Relaxed structures: Fm-3m Rb2O(110) on I4/mmm Na2HgO2(110)

2 cells of Rb2O(110) on 2 of Na2HgO2(110), with [1-10] along [1-10]; the film is strained by −0.1% and −0.7% in the plane and +0.4% along its normal. The learned potential PET-MAD placed the film on the substrate, for up to three pairs of terminations. DFT then relaxed up to 6 Å on each side of the interface, with the rest of the substrate held and the rest of the film rigid, and the same atoms of each slab alone.

The interface (16 Hg, 32 Na, 48 O and 32 Rb atoms), relaxed in r2SCAN+rVV10:
128
Lattice="4.7362 0 0 0 13.312 0 0 0 50.4" pbc="T T F"
O 2.368 1.974 7.039
O 0.002 4.679 7.042
Hg 0.007 6.655 6.978
O 0 8.63 7.039
O 2.37 11.335 7.042
Hg 2.376 13.311 6.978
Na 0 2.398 7.092
Na 2.371 4.255 7.096
Na 2.368 9.054 7.092
Na 0.003 10.911 7.096
Hg 0.003 -0.001 9.444
O 4.735 1.984 9.447
Na 2.368 2.349 9.447
Na 0.001 4.306 9.446
Hg 2.371 6.655 9.444
O 2.367 8.64 9.447
Na 0 9.005 9.447
Na 2.369 10.962 9.446
O 2.369 4.67 9.451
O 0.001 11.326 9.451
Hg 2.368 0 11.823
O 2.368 1.995 11.823
Na 0 2.365 11.823
Na 2.368 4.291 11.823
O 0 4.661 11.823
Hg 0 6.656 11.823
O 0 8.651 11.823
Na 2.368 9.021 11.823
Na 0 10.947 11.823
O 2.368 11.317 11.823
Hg 0 0 14.191
O 0 1.995 14.191
Na 2.368 2.365 14.191
Na 0 4.291 14.191
O 2.368 4.661 14.191
Hg 2.368 6.656 14.191
O 2.368 8.651 14.191
Na 0 9.021 14.191
Na 2.368 10.947 14.191
O 0 11.317 14.191
Hg 2.368 0 16.559
O 2.368 1.995 16.559
Na 0 2.365 16.559
Na 2.368 4.291 16.559
O 0 4.661 16.559
Hg 0 6.656 16.559
O 0 8.651 16.559
Na 2.368 9.021 16.559
Na 0 10.947 16.559
O 2.368 11.317 16.559
Hg 0 0 18.927
O 0 1.995 18.927
Na 2.368 2.365 18.927
Na 0 4.291 18.927
O 2.368 4.661 18.927
Hg 2.368 6.656 18.927
O 2.368 8.651 18.927
Na 0 9.021 18.927
Na 2.368 10.947 18.927
O 0 11.317 18.927
O 2.367 1.978 21.288
Na 2.367 4.314 21.276
O 4.735 4.671 21.322
Hg 4.736 6.653 21.319
O 4.736 8.636 21.321
Na 2.368 8.994 21.275
O 2.368 11.331 21.283
Hg 2.368 13.31 21.32
Na 4.735 2.306 21.363
Na 0 11.004 21.36
Na 2.365 2.393 23.501
Na 2.369 10.914 23.493
Na 4.734 4.316 23.694
O 2.366 4.666 23.701
Hg 2.368 6.653 23.658
O 2.367 8.641 23.71
Na 4.735 8.993 23.687
O 4.733 2.033 23.924
O 0.001 11.271 23.905
Hg 4.733 13.306 24.212
Rb 2.363 1.637 26.507
Rb 2.355 11.612 26.495
Rb 2.358 5.002 26.581
Rb 2.357 8.245 26.592
O 4.728 13.281 26.676
O 4.725 6.62 26.772
Rb 4.729 1.624 28.947
O 2.36 3.239 28.905
O 2.356 9.996 28.902
Rb 4.724 11.611 28.942
Rb 4.727 4.925 28.962
Rb 4.725 8.307 28.966
Rb 2.358 1.622 31.318
Rb 2.358 4.95 31.318
O 4.726 6.614 31.318
Rb 2.358 8.278 31.318
Rb 2.358 11.606 31.318
O 4.726 13.27 31.318
Rb 4.726 1.622 33.698
O 2.358 3.286 33.698
Rb 4.726 4.95 33.698
Rb 4.726 8.278 33.698
O 2.358 9.942 33.698
Rb 4.726 11.606 33.698
Rb 2.358 1.622 36.078
Rb 2.358 4.95 36.078
O 4.726 6.614 36.078
Rb 2.358 8.278 36.078
Rb 2.358 11.606 36.078
O 4.726 13.27 36.078
Rb 4.726 1.622 38.457
O 2.358 3.286 38.457
Rb 4.726 4.95 38.457
Rb 4.726 8.278 38.457
O 2.358 9.942 38.457
Rb 4.726 11.606 38.457
Rb 2.356 1.607 40.837
Rb 2.357 4.965 40.838
Rb 2.356 8.263 40.837
Rb 2.357 11.621 40.838
O 4.721 6.616 41.021
O 4.721 13.272 41.021
O 2.351 3.288 42.979
O 2.351 9.944 42.979
Rb 4.731 1.692 43.338
Rb 4.722 4.887 43.342
Rb 4.731 8.348 43.338
Rb 4.722 11.543 43.342

The strained slab of Fm-3m Rb2O(110) alone (16 O and 32 Rb atoms), relaxed in r2SCAN+rVV10:
48
Lattice="4.7362 0 0 0 13.312 0 0 0 30.24" pbc="T T F"
Rb 2.354 1.541 6.713
Rb 2.36 5.001 6.713
Rb 2.354 8.197 6.713
Rb 2.36 11.657 6.713
O 4.724 6.599 7.036
O 4.724 13.255 7.036
O 2.358 3.27 9.018
O 2.358 9.926 9.018
Rb 4.725 1.624 9.183
Rb 4.726 4.917 9.184
Rb 4.725 8.28 9.183
Rb 4.726 11.573 9.184
Rb 2.358 1.605 11.549
Rb 2.358 4.933 11.549
O 4.726 6.597 11.549
Rb 2.358 8.261 11.549
Rb 2.358 11.589 11.549
O 4.726 13.253 11.549
Rb 4.726 1.605 13.929
O 2.358 3.269 13.929
Rb 4.726 4.933 13.929
Rb 4.726 8.261 13.929
O 2.358 9.925 13.929
Rb 4.726 11.589 13.929
Rb 2.358 1.605 16.309
Rb 2.358 4.933 16.309
O 4.726 6.597 16.309
Rb 2.358 8.261 16.309
Rb 2.358 11.589 16.309
O 4.726 13.253 16.309
Rb 4.726 1.605 18.689
O 2.358 3.269 18.689
Rb 4.726 4.933 18.689
Rb 4.726 8.261 18.689
O 2.358 9.925 18.689
Rb 4.726 11.589 18.689
Rb 2.356 1.59 21.068
Rb 2.357 4.948 21.069
Rb 2.356 8.246 21.068
Rb 2.357 11.604 21.069
O 4.72 6.599 21.252
O 4.72 13.255 21.252
O 2.351 3.27 23.21
O 2.351 9.926 23.21
Rb 4.731 1.675 23.569
Rb 4.722 4.87 23.573
Rb 4.731 8.331 23.569
Rb 4.722 11.526 23.573
